Relaxed surfaces of Mg4CdTe5 (P3m1)

Miller indices refer to the conventional cell with roughly a = 4.6 Å, c = 37.7 Å. A slab's termination, or an adsorbate's site, needn't be the most stable one. Unless it was free, the lattice is the bulk crystal's, which may come from another functional.

A (10-15) slab (6 Cd, 24 Mg and 30 Te atoms), relaxed in r2SCAN+rVV10 with the first 20 atoms held:
60
Lattice="4.5697 0 0 2.2848 42.1656 0 0 0 24.3222" pbc="T T F"
Mg 4.57 2.819 10.701
Mg 2.285 11.222 10.685
Mg 4.57 19.708 10.713
Mg 2.285 28.188 10.738
Mg 4.57 36.583 10.717
Te 2.285 3.005 12.293
Te 4.57 11.392 12.269
Te 2.285 19.873 12.294
Te 4.57 28.367 12.327
Te 2.285 36.769 12.31
Te 4.57 6.895 12.867
Te 2.285 15.383 12.896
Te 4.57 23.864 12.922
Te 2.285 32.259 12.901
Te 4.57 40.66 12.884
Mg 2.285 5.472 13.604
Cd 4.57 13.887 13.595
Cd 2.285 22.368 13.62
Mg 4.57 30.834 13.638
Mg 2.285 39.236 13.621
Te 4.57 4.709 8.619
Te 2.285 13.132 8.618
Te 4.57 21.618 8.649
Te 4.57 38.468 8.635
Mg 4.57 11.463 8.736
Mg 2.285 19.909 8.733
Te 2.285 30.076 8.66
Mg 2.285 3.013 8.76
Mg 4.57 28.334 8.761
Mg 2.285 36.757 8.778
Te 4.57 0.555 9.05
Te 2.285 8.954 9.039
Te 4.57 17.492 8.993
Te 2.285 25.973 9.019
Te 4.57 34.324 9.063
Mg 4.57 7.39 10.126
Mg 4.57 41.132 10.144
Cd 2.285 15.876 10.151
Cd 4.57 24.311 10.168
Mg 2.285 32.717 10.155
Mg 2.285 0.916 14.389
Mg 4.57 9.309 14.361
Mg 2.285 17.827 14.378
Mg 4.57 26.321 14.411
Mg 2.285 34.68 14.405
Te 4.57 0.987 15.868
Te 2.285 9.375 15.857
Te 4.57 17.808 15.869
Te 2.285 26.281 15.891
Te 4.57 34.716 15.884
Mg 4.57 3.652 16.238
Cd 2.285 12.08 16.153
Cd 4.57 20.516 16.176
Te 2.285 5.157 16.305
Mg 2.285 28.948 16.27
Te 4.57 30.444 16.332
Mg 4.57 37.381 16.252
Te 2.285 38.882 16.317
Te 4.57 13.672 16.352
Te 2.285 22.099 16.375

A (20-21) slab (12 Cd, 48 Mg and 60 Te atoms), relaxed in r2SCAN+rVV10 with the first 47 atoms held:
120
Lattice="4.5697 0 0 2.2848 74.5739 0 0 0 27.3503" pbc="T T F"
Te 4.57 0.618 11.471
Te 2.285 26.777 11.54
Mg 4.57 3.408 11.619
Mg 2.285 29.566 11.688
Te 4.57 8.018 11.864
Te 2.285 34.17 11.933
Mg 4.57 10.808 12.012
Mg 2.285 36.959 12.081
Te 4.57 15.403 12.257
Te 2.285 41.57 12.326
Cd 4.57 18.224 12.406
Mg 2.285 44.36 12.474
Te 4.57 22.893 12.655
Te 2.285 48.97 12.719
Cd 4.57 25.715 12.805
Mg 2.285 51.762 12.868
Te 4.57 30.399 13.053
Te 2.285 56.467 13.118
Mg 4.57 33.188 13.202
Mg 2.285 59.258 13.266
Te 4.57 37.8 13.447
Te 2.285 63.959 13.516
Mg 4.57 40.59 13.595
Mg 2.285 66.748 13.664
Te 4.57 45.2 13.84
Te 2.285 71.352 13.909
Mg 4.57 47.99 13.988
Mg 2.285 74.141 14.057
Te 4.57 52.585 14.232
Te 4.57 4.178 14.302
Cd 4.57 55.406 14.382
Mg 4.57 6.968 14.45
Te 4.57 60.075 14.631
Te 4.57 11.578 14.695
Mg 4.57 14.37 14.844
Cd 4.57 62.897 14.78
Te 4.57 67.581 15.029
Te 4.57 19.075 15.094
Mg 4.57 21.867 15.242
Mg 4.57 70.37 15.178
Te 2.285 0.408 15.423
Te 4.57 26.567 15.492
Mg 2.285 3.198 15.571
Mg 4.57 29.356 15.64
Te 2.285 7.808 15.816
Te 4.57 33.96 15.885
Mg 2.285 10.598 15.964
Te 4.57 19.498 6.745
Te 4.57 26.772 7.281
Mg 4.57 22.002 7.786
Te 4.57 34.159 7.805
Te 4.57 41.582 8.198
Cd 2.285 19.273 8.319
Mg 4.57 29.252 8.307
Te 4.57 49.009 8.594
Te 2.285 23.155 8.732
Mg 4.57 36.655 8.736
Cd 2.285 26.133 8.783
Te 4.57 56.488 8.885
Te 2.285 30.564 9.072
Mg 4.57 44.076 9.128
Mg 2.285 33.453 9.192
Te 4.57 63.94 9.285
Te 2.285 37.987 9.48
Mg 4.57 51.504 9.533
Mg 2.285 40.864 9.579
Te 4.57 71.362 9.791
Te 2.285 45.405 9.88
Mg 4.57 58.958 9.919
Mg 2.285 48.282 9.967
Te 2.285 4.161 10.232
Te 2.285 52.831 10.288
Cd 2.285 55.772 10.349
Mg 4.57 66.409 10.312
Te 2.285 11.558 10.588
Te 2.285 60.288 10.673
Mg 4.57 73.852 10.731
Cd 2.285 63.231 10.757
Te 2.285 19.271 11.076
Te 2.285 67.748 11.053
Mg 2.285 6.65 11.16
Mg 2.285 70.628 11.168
Mg 2.285 22.072 11.348
Mg 2.285 13.988 11.599
Cd 2.285 25.056 16.045
Te 2.285 15.069 16.147
Mg 4.57 36.815 16.11
Cd 2.285 17.87 16.329
Te 4.57 41.345 16.284
Mg 2.285 32.538 16.478
Mg 4.57 44.205 16.497
Te 2.285 22.46 16.704
Te 4.57 48.737 16.684
Mg 2.285 39.952 16.905
Mg 4.57 51.601 16.881
Te 2.285 29.951 17.085
Te 4.57 56.24 17.097
Mg 2.285 47.334 17.286
Mg 4.57 59.105 17.284
Te 4.57 63.738 17.49
Te 2.285 37.376 17.562
Cd 2.285 54.743 17.635
Mg 4.57 66.606 17.693
Te 4.57 71.144 17.865
Te 2.285 44.762 17.952
Cd 2.285 62.242 18.033
Mg 4.57 74.017 18.091
Te 2.285 4.004 18.25
Te 2.285 52.145 18.347
Mg 2.285 6.9 18.511
Mg 2.285 69.746 18.482
Te 2.285 11.544 18.587
Te 2.285 59.642 18.746
Mg 2.285 15.955 18.784
Mg 4.57 2.612 18.875
Te 4.57 17.418 19.017
Mg 4.57 10.102 19.139
Te 2.285 67.165 19.139
Te 4.57 0.024 19.529
Te 4.57 7.516 19.906

A (0001) slab (2 Cd, 8 Mg and 10 Te atoms), relaxed in r2SCAN+rVV10 with the first 14 atoms held:
20
Lattice="4.5697 0 0 -2.2848 3.9574 0 0 0 48.7889" pbc="T T F"
Te 0 2.638 11.865
Cd 0 2.638 14.691
Te 0 0 15.684
Mg 0 0 18.477
Te 0 2.638 19.381
Mg 0 2.638 22.175
Te 0 0 23.088
Mg 0 0 25.881
Te 0 2.638 26.793
Mg 0 2.638 29.587
Te 0 0 30.498
Mg 0 0 33.292
Te 0 2.638 34.203
Mg 0 2.638 36.998
Cd 0 2.638 7.377
Te 0 0 8.164
Mg 0 0 11.016
Te 0 0 37.869
Mg 0 0 40.694
Te 0 2.638 41.652

A (0001) slab (2 Cd, 8 Mg and 10 Te atoms), relaxed in r2SCAN+rVV10 with the first 14 atoms held:
20
Lattice="4.5697 0 0 -2.2848 3.9574 0 0 0 48.7889" pbc="T T F"
Te 0 2.638 11.865
Cd 0 2.638 14.691
Te 0 0 15.684
Mg 0 0 18.477
Te 0 2.638 19.381
Mg 0 2.638 22.175
Te 0 0 23.088
Mg 0 0 25.881
Te 0 2.638 26.793
Mg 0 2.638 29.587
Te 0 0 30.498
Mg 0 0 33.292
Te 0 2.638 34.203
Mg 0 2.638 36.998
Cd 0 2.638 7.302
Te 0 0 8.156
Mg 0 0 11.004
Te 0 0 37.855
Mg 0 0 40.702
Te 0 2.638 41.512

A (10-18) slab (8 Cd, 32 Mg and 40 Te atoms), relaxed in r2SCAN+rVV10 with the first 28 atoms held:
80
Lattice="4.5697 0 0 0 48.8746 0 0 0 26.2727" pbc="T T F"
Te 2.285 38.451 11.243
Mg 0 32.369 11.266
Te 0 4.026 11.409
Mg 2.285 46.821 11.433
Mg 2.285 2.478 11.823
Te 0 8.547 11.789
Mg 0 17.003 12.053
Te 2.285 23.152 12.087
Cd 0 21.541 12.448
Te 2.285 27.678 12.472
Te 0 42.129 12.638
Mg 2.285 36.047 12.662
Te 0 46.66 13.028
Mg 2.285 40.58 13.053
Mg 0 6.157 13.22
Te 2.285 12.31 13.257
Cd 0 10.699 13.619
Te 2.285 16.824 13.633
Mg 2.285 25.28 13.896
Te 0 31.356 13.868
Mg 2.285 29.806 14.281
Te 0 35.888 14.258
Te 2.285 1.463 14.423
Mg 0 44.257 14.448
Te 2.285 5.983 14.804
Mg 0 48.789 14.838
Mg 2.285 14.439 15.068
Te 0 20.589 15.102
Te 2.488 18.097 6.869
Te 4.56 36.889 7.749
Te 3.711 22.491 8.044
Te 2.283 6.755 8.184
Cd 0.209 17.528 8.226
Mg 4.566 12.585 8.507
Te 0.632 26.401 8.626
Te 2.282 11.187 8.702
Mg 2.215 28.65 8.839
Te 0.959 41.518 8.82
Mg 2.713 20.133 8.905
Mg 2.278 36.086 8.995
Te 2.644 45.451 9.102
Cd 1.493 23.772 9.177
Mg 4.568 5.7 9.26
Mg 0.026 47.47 9.345
Te 4.467 30.195 9.411
Mg 0.056 38.956 9.56
Mg 3.306 42.763 9.842
Te 2.237 0.357 9.921
Te 0.003 14.947 9.905
Mg 2.285 8.628 10.159
Te 0.4 19.315 10.6
Cd 2.279 13.409 10.747
Te 2.289 33.924 10.81
Mg 0.012 27.763 10.947
Te 0.02 25.382 15.463
Cd 2.286 19.076 15.619
Te 1.615 39.844 15.722
Cd 2.287 8.382 15.994
Te 2.255 44.231 16.05
Te 0.002 9.946 16.378
Mg 2.284 3.349 16.538
Mg 1.286 37.083 16.488
Te 0.001 14.228 16.645
Mg 3.839 34.304 16.562
Mg 0.233 30.715 16.749
Mg 0.021 22.974 16.99
Te 2.485 28.951 16.994
Mg 2.336 26.091 17.182
Mg 2.255 46.718 17.204
Mg 3.851 39.468 17.426
Te 4.542 48.158 17.538
Te 1.519 33.035 17.558
Cd 4.563 16.799 17.758
Mg 1.765 42.02 17.765
Te 4.569 3.604 17.967
Te 3.55 36.763 18.134
Te 2.278 18.203 18.304
Mg 0.007 12.011 18.43
Te 2.307 23.598 18.436
Te 4.056 41.52 19.197

A (10-18) slab (8 Cd, 32 Mg and 40 Te atoms), relaxed in r2SCAN+rVV10 with the first 28 atoms held:
80
Lattice="4.5697 0 0 0 48.8746 0 0 0 26.2727" pbc="T T F"
Te 2.285 38.451 11.243
Mg 0 32.369 11.266
Te 0 4.026 11.409
Mg 2.285 46.821 11.433
Mg 2.285 2.478 11.823
Te 0 8.547 11.789
Mg 0 17.003 12.053
Te 2.285 23.152 12.087
Cd 0 21.541 12.448
Te 2.285 27.678 12.472
Te 0 42.129 12.638
Mg 2.285 36.047 12.662
Te 0 46.66 13.028
Mg 2.285 40.58 13.053
Mg 0 6.157 13.22
Te 2.285 12.31 13.257
Cd 0 10.699 13.619
Te 2.285 16.824 13.633
Mg 2.285 25.28 13.896
Te 0 31.356 13.868
Mg 2.285 29.806 14.281
Te 0 35.888 14.258
Te 2.285 1.463 14.423
Mg 0 44.257 14.448
Te 2.285 5.983 14.804
Mg 0 48.789 14.838
Mg 2.285 14.439 15.068
Te 0 20.589 15.102
Te 2.487 18.089 6.87
Te 4.56 36.888 7.748
Te 3.694 22.489 8.037
Te 2.283 6.755 8.182
Cd 0.207 17.518 8.225
Mg 4.566 12.583 8.503
Te 0.618 26.402 8.625
Te 2.282 11.185 8.698
Mg 2.22 28.64 8.838
Te 0.955 41.517 8.816
Mg 2.71 20.128 8.905
Mg 2.278 36.085 8.995
Te 2.637 45.449 9.101
Cd 1.474 23.766 9.17
Mg 4.568 5.696 9.258
Mg 0.027 47.465 9.345
Te 4.471 30.195 9.41
Mg 0.055 38.957 9.558
Mg 3.303 42.763 9.844
Te 2.241 0.355 9.921
Te 0.003 14.944 9.908
Mg 2.285 8.623 10.161
Te 0.395 19.314 10.598
Cd 2.279 13.402 10.744
Te 2.289 33.923 10.811
Mg 0.012 27.768 10.948
Te 0.02 25.376 15.464
Cd 2.286 19.076 15.618
Te 1.616 39.839 15.722
Cd 2.287 8.358 16.03
Te 2.255 44.205 16.045
Te 0.002 9.938 16.378
Mg 2.289 3.353 16.539
Mg 1.294 37.085 16.487
Te 0.001 14.228 16.649
Mg 3.849 34.312 16.564
Mg 0.224 30.696 16.749
Mg 0.021 22.968 16.996
Te 2.477 28.935 16.992
Mg 2.336 26.071 17.186
Mg 2.249 46.694 17.193
Mg 3.852 39.462 17.423
Te 1.528 33.019 17.529
Te 4.535 48.125 17.527
Te 0.004 3.98 17.846
Cd 4.563 16.8 17.762
Mg 1.763 42.01 17.774
Te 3.557 36.757 18.135
Te 2.278 18.203 18.304
Mg 0.006 11.999 18.414
Te 2.306 23.583 18.448
Te 4.054 41.503 19.206

A (01-15) slab (6 Cd, 24 Mg and 30 Te atoms), relaxed in r2SCAN+rVV10 with the first 20 atoms held:
60
Lattice="4.5697 0 0 -2.2848 42.1656 0 0 0 24.3362" pbc="T T F"
Mg 0 2.819 10.721
Mg 2.285 11.222 10.738
Mg 0 19.708 10.709
Mg 2.285 28.188 10.685
Mg 0 36.583 10.705
Te 0 29.605 11.425
Te 2.285 38.007 11.442
Te 2.285 4.243 11.459
Te 0 12.63 11.483
Te 2.285 21.111 11.458
Te 0 0.352 12.033
Te 2.285 8.753 12.05
Te 0 17.24 12.021
Te 2.285 25.722 11.995
Te 0 34.116 12.016
Mg 2.285 0.166 13.625
Mg 0 8.567 13.642
Cd 0 25.463 13.626
Mg 2.285 33.929 13.609
Cd 2.285 16.983 13.652
Mg 2.285 0.989 8.037
Te 0 2.46 8.012
Te 2.285 10.93 8.004
Te 0 19.393 8.013
Mg 0 26.354 8.046
Te 2.285 27.838 7.994
Te 0 36.192 8.014
Mg 0 9.425 8.091
Mg 2.285 17.859 8.109
Te 0 23.65 8.131
Mg 2.285 34.699 8.061
Te 2.285 15.175 8.361
Te 2.285 32.032 8.446
Te 0 40.473 8.367
Te 0 6.754 8.462
Cd 2.285 23.269 9.604
Mg 2.285 40.385 9.824
Cd 0 15.064 9.948
Mg 0 32.072 9.921
Mg 2.285 6.714 9.997
Mg 2.285 22.951 13.477
Mg 2.285 39.697 13.566
Mg 2.285 5.216 14.055
Mg 0 13.276 14.103
Mg 0 29.922 14.093
Cd 0 20.161 14.759
Te 0 23.057 15.115
Te 0 6.232 15.164
Te 2.285 14.535 15.237
Te 2.285 31.423 15.203
Te 0 40.071 15.205
Te 2.285 2.164 15.634
Te 0 10.67 15.66
Te 2.285 18.972 15.683
Mg 0 0.697 15.757
Te 0 27.49 15.756
Mg 0 33.916 15.908
Te 2.285 35.397 15.977
Mg 2.285 11.97 16.075
Cd 2.285 28.852 16.411

A (11-22) slab (10 Cd, 40 Mg and 50 Te atoms), relaxed in r2SCAN+rVV10 with the first 40 atoms held:
100
Lattice="7.9149 0 0 0 37.5138 0 0 0 26.729" pbc="T T F"
Mg 6.596 2.831 11.272
Mg 0 21.595 11.273
Te 3.957 3.735 11.383
Te 2.638 22.476 11.381
Mg 3.957 6.509 11.724
Cd 2.638 25.281 11.726
Te 6.596 7.413 11.835
Te 0 26.267 11.847
Mg 6.596 10.186 12.175
Mg 0 29.039 12.187
Te 3.957 11.09 12.286
Te 2.638 29.937 12.297
Mg 3.957 13.866 12.627
Mg 2.638 32.709 12.637
Te 6.596 14.753 12.736
Te 0 33.615 12.748
Cd 6.596 17.558 13.08
Mg 0 36.388 13.089
Te 3.957 18.543 13.201
Te 2.638 37.293 13.2
Mg 2.638 2.552 13.54
Mg 3.957 21.317 13.541
Te 6.596 22.198 13.649
Te 0 3.457 13.651
Mg 0 6.23 13.992
Cd 6.596 25.003 13.993
Te 2.638 7.134 14.103
Te 3.957 25.989 14.114
Mg 2.638 9.908 14.443
Mg 3.957 28.761 14.455
Te 0 10.812 14.554
Te 6.596 29.658 14.565
Mg 0 13.587 14.894
Mg 6.596 32.431 14.905
Te 2.638 14.475 15.003
Te 3.957 33.337 15.016
Cd 2.638 17.279 15.348
Mg 3.957 36.11 15.357
Te 0 18.264 15.468
Te 6.596 37.015 15.468
Te 7.663 26.75 7.04
Te 2.652 30.196 7.638
Cd 2.252 26.838 7.934
Te 7.799 34.048 8.004
Mg 0.106 29.288 8.075
Te 3.735 19.055 8.395
Te 2.777 0.262 8.476
Mg 2.184 32.766 8.613
Te 6.783 22.526 8.878
Te 7.745 3.9 8.989
Mg 0.438 36.538 9.015
Cd 6.173 18.738 9.342
Te 2.789 7.569 9.44
Mg 4.295 21.559 9.436
Cd 6.872 25.262 9.4
Mg 2.202 2.722 9.51
Te 4.219 26.514 9.696
Te 7.785 11.289 9.909
Mg 0.429 6.365 9.978
Mg 3.958 29.326 9.958
Te 6.548 30.306 10.092
Te 2.884 14.84 10.225
Mg 6.611 33.134 10.319
Mg 2.206 10.027 10.44
Te 3.913 33.871 10.439
Cd 2.911 17.526 10.778
Mg 3.904 36.719 10.754
Te 6.595 -0.001 10.907
Mg 0.505 13.714 10.939
Te 0.274 18.783 11.043
Cd 2.184 24.512 15.753
Mg 6.611 2.32 15.896
Te 3.947 3.201 15.904
Te 2.587 21.798 15.879
Mg 7.767 21.045 16.052
Mg 0.46 28.198 16.131
Mg 3.931 6.023 16.362
Te 6.606 6.863 16.353
Te 7.712 25.606 16.514
Mg 2.206 31.885 16.602
Mg 6.599 9.685 16.805
Te 3.931 10.528 16.792
Te 2.817 29.269 16.915
Mg 0.429 35.566 17.043
Cd 6.142 16.823 17.107
Te 6.548 14.087 17.249
Mg 3.809 13.331 17.398
Te 7.752 32.935 17.364
Mg 2.221 1.747 17.498
Mg 4.52 20.524 17.583
Te 2.794 36.618 17.813
Te 3.752 17.909 17.85
Mg 0.423 5.454 17.981
Te 7.788 2.802 18.331
Te 6.624 21.913 18.264
Mg 2.205 9.169 18.464
Te 2.771 6.506 18.802
Mg 0.515 12.817 18.966
Te 7.733 10.165 19.24
Te 2.713 14.014 19.703

A (11-20) slab (16 Cd, 64 Mg and 80 Te atoms), relaxed in r2SCAN+rVV10 with the first 40 atoms held:
160
Lattice="7.9149 0 0 0 37.2344 0 0 0 30.3738" pbc="T T F"
Te 6.596 0.899 14.044
Mg 6.596 3.693 14.044
Te 3.957 4.605 14.044
Mg 3.957 7.399 14.044
Te 6.596 8.31 14.044
Mg 6.596 11.104 14.044
Te 3.957 12.015 14.044
Mg 3.957 14.811 14.044
Te 6.596 15.705 14.044
Cd 6.596 18.531 14.044
Te 3.957 19.523 14.044
Mg 3.957 22.318 14.044
Te 6.596 23.206 14.044
Cd 6.596 26.031 14.044
Te 3.957 27.025 14.044
Mg 3.957 29.818 14.044
Te 6.596 30.722 14.044
Mg 6.596 33.515 14.044
Te 3.957 34.428 14.044
Mg 3.957 37.222 14.044
Te 2.638 0.899 16.329
Mg 2.638 3.693 16.329
Te 0 4.605 16.329
Mg 0 7.399 16.329
Te 2.638 8.31 16.329
Mg 2.638 11.104 16.329
Te 0 12.015 16.329
Mg 0 14.811 16.329
Te 2.638 15.705 16.329
Cd 2.638 18.531 16.329
Te 0 19.523 16.329
Mg 0 22.318 16.329
Te 2.638 23.206 16.329
Cd 2.638 26.031 16.329
Te 0 27.025 16.329
Mg 0 29.818 16.329
Te 2.638 30.722 16.329
Mg 2.638 33.515 16.329
Te 0 34.428 16.329
Mg 0 37.222 16.329
Te 7.75 19.392 6.913
Te 7.747 26.883 6.911
Te 2.783 0.768 7.022
Te 7.771 4.479 7.022
Te 2.785 8.187 7.022
Te 7.774 11.896 7.02
Te 2.784 15.609 7.012
Te 2.783 23.097 7.003
Te 2.781 30.583 7.013
Te 7.767 34.296 7.018
Mg 2.2 3.318 7.738
Mg 0.44 7.027 7.739
Mg 2.202 10.735 7.74
Mg 0.438 14.446 7.734
Cd 2.167 18.186 7.732
Mg 0.443 21.922 7.723
Cd 2.164 25.674 7.725
Mg 0.441 29.413 7.725
Mg 2.192 33.128 7.736
Mg 0.439 36.843 7.739
Cd 6.629 18.561 9.341
Cd 6.631 26.043 9.336
Mg 6.6 3.682 9.388
Mg 3.955 7.391 9.389
Mg 6.6 11.103 9.387
Mg 3.956 14.821 9.384
Mg 3.957 22.325 9.377
Mg 3.956 29.8 9.38
Mg 6.599 33.492 9.383
Mg 3.955 37.205 9.388
Te 6.619 0.862 9.495
Te 3.935 4.571 9.494
Te 6.62 8.282 9.494
Te 3.935 11.996 9.491
Te 6.619 15.7 9.484
Te 3.942 19.501 9.457
Te 6.626 23.18 9.473
Te 3.942 26.979 9.457
Te 6.625 30.67 9.483
Te 3.934 34.383 9.488
Te 2.656 0.867 11.731
Te 7.897 4.577 11.732
Te 2.658 8.287 11.732
Te 7.895 11.998 11.732
Te 2.662 15.691 11.731
Te 7.891 19.501 11.717
Te 2.664 23.181 11.728
Te 7.892 26.986 11.714
Te 2.659 30.685 11.727
Te 7.896 34.393 11.729
Mg 2.627 3.667 11.79
Mg 0.013 7.377 11.79
Mg 2.625 11.089 11.786
Mg 0.013 14.804 11.779
Cd 2.632 18.528 11.769
Mg 0.012 22.306 11.78
Cd 2.635 26.015 11.773
Mg 0.012 29.787 11.79
Mg 2.628 33.486 11.79
Mg 0.011 37.192 11.791
Te 6.614 0.867 18.642
Mg 6.585 3.667 18.583
Te 3.94 4.577 18.642
Mg 3.97 7.377 18.584
Te 6.615 8.287 18.642
Mg 6.583 11.089 18.587
Te 3.937 11.998 18.642
Mg 3.97 14.804 18.595
Te 6.619 15.691 18.643
Cd 6.589 18.528 18.605
Mg 3.969 22.306 18.594
Te 6.621 23.181 18.645
Cd 6.593 26.015 18.601
Mg 3.969 29.787 18.584
Te 6.617 30.685 18.646
Mg 6.586 33.486 18.584
Te 3.938 34.393 18.645
Mg 3.968 37.192 18.583
Te 3.933 19.501 18.657
Te 3.935 26.986 18.659
Te 2.661 0.862 20.879
Te 7.892 4.571 20.879
Te 2.662 8.282 20.88
Te 7.893 11.996 20.883
Te 2.661 15.7 20.89
Te 7.899 19.501 20.917
Te 2.668 23.18 20.901
Te 7.9 26.979 20.917
Te 2.668 30.67 20.89
Te 7.891 34.383 20.885
Mg 2.642 3.682 20.986
Mg 7.912 7.391 20.985
Mg 2.642 11.103 20.987
Mg 7.913 14.821 20.989
Cd 2.672 18.561 21.033
Mg -0.001 22.325 20.996
Cd 2.673 26.043 21.037
Mg 7.913 29.8 20.994
Mg 2.642 33.492 20.99
Mg 7.912 37.205 20.986
Mg 6.157 3.318 22.636
Mg 4.397 7.027 22.635
Mg 6.159 10.735 22.634
Mg 4.395 14.446 22.64
Cd 6.124 18.186 22.641
Cd 6.121 25.674 22.648
Mg 4.398 29.413 22.649
Mg 6.149 33.128 22.638
Mg 4.396 36.843 22.635
Mg 4.401 21.922 22.651
Te 6.74 0.768 23.351
Te 3.813 4.479 23.352
Te 6.742 8.187 23.352
Te 3.817 11.896 23.354
Te 6.742 15.609 23.362
Te 6.741 23.097 23.371
Te 6.738 30.583 23.361
Te 3.81 34.296 23.356
Te 3.792 19.392 23.46
Te 3.789 26.883 23.463
